Relaxed point defects in PbCdTeO6 (C2)

Each is one defect in a periodic cell, named by the atoms that it adds and removes. Nearby atoms may have rearranged, and its site needn't be the most stable one. Unless it was free, the lattice is the bulk crystal's, which may come from another functional.

One O vacancy (Cd9O53Pb9Te9), relaxed in r2SCAN:
80
Lattice="0.0044 9.0769 -5.0046 7.8726 4.5385 5.0044 0.0089 -9.0769 -10.0091" pbc="T T T"
Te 2.831 1.044 -12.354
O 1.801 2.381 -11.592
O 1.753 -0.314 -11.446
O 4.343 1.022 -11.282
O 1.579 -3.564 -11.122
Te 0.012 -3.491 -9.998
Cd 2.944 3.922 -10.046
Pb 0.114 -8.792 -9.859
O 0.961 -4.749 -8.973
O 0.723 -1.973 -8.952
O 0.999 4.441 -8.965
O 6.348 1.002 -8.817
O 1.013 1.29 -8.724
O 3.603 2.28 -8.657
O 3.667 -3.57 -8.613
O 3.148 -0.445 -8.62
O 6.054 4.154 -8.551
O 3.668 5.524 -8.551
Pb 2.368 -2.178 -7.557
Te 2.578 1.083 -7.563
Te 5.283 -3.451 -7.524
Pb 5.505 2.354 -7.456
Te 5.285 5.564 -7.461
O 4.678 -5.003 -6.482
O 1.684 -0.326 -6.475
O 4.183 0.964 -6.461
O 1.825 2.406 -6.473
O 6.789 -3.244 -6.415
O 4.218 -2.278 -6.408
O 6.93 5.758 -6.396
O 4.317 6.82 -6.382
O 4.707 4.081 -6.344
O 1.531 -3.549 -6.196
O 6.886 -0.1 -6.075
O 1.584 5.576 -6.134
O 7.181 2.595 -6.015
Cd 2.88 3.843 -5.054
Te 0.018 -3.421 -4.989
Cd 4.993 -0.718 -4.976
Pb 0.013 0.012 -5.016
Pb 7.862 4.486 -4.984
Te 0.029 5.668 -4.967
Cd 4.954 8.429 -4.947
O 0.733 -1.909 -3.967
O 0.975 4.403 -3.952
O 0.738 7.112 -3.87
O 6.352 0.973 -3.806
O 6.346 10.11 -3.81
O 1.059 1.286 -3.693
O 6.085 -2.213 -3.581
O 3.228 -0.446 -3.634
O 3.645 2.287 -3.608
O 3.693 5.506 -3.589
O 6.022 6.971 -3.568
O 3.113 8.697 -3.58
O 6.181 4.209 -3.55
Pb 2.342 6.831 -2.551
Pb 2.39 -2.154 -2.522
Te 2.627 1.048 -2.542
Pb 5.53 2.359 -2.451
Te 5.284 5.629 -2.481
Cd 7.864 7.693 -2.492
Cd 7.784 -1.358 -2.45
O 1.799 -0.354 -1.481
O 4.231 0.981 -1.424
O 1.845 2.343 -1.398
O 4.713 4.106 -1.419
O 4.226 6.851 -1.412
O 6.841 5.851 -1.333
O 6.911 9.069 -1.078
O 6.866 -0.06 -1.014
O 7.168 2.63 -1.029
O 7.235 11.777 -0.935
Cd 2.938 3.824 -0.028
Cd 5.027 8.384 0.089
O 3.689 2.217 1.447
O 6.159 4.209 1.385
O 6.014 6.942 1.372
Cd 7.866 7.619 2.495
Pb 5.704 2.416 2.617
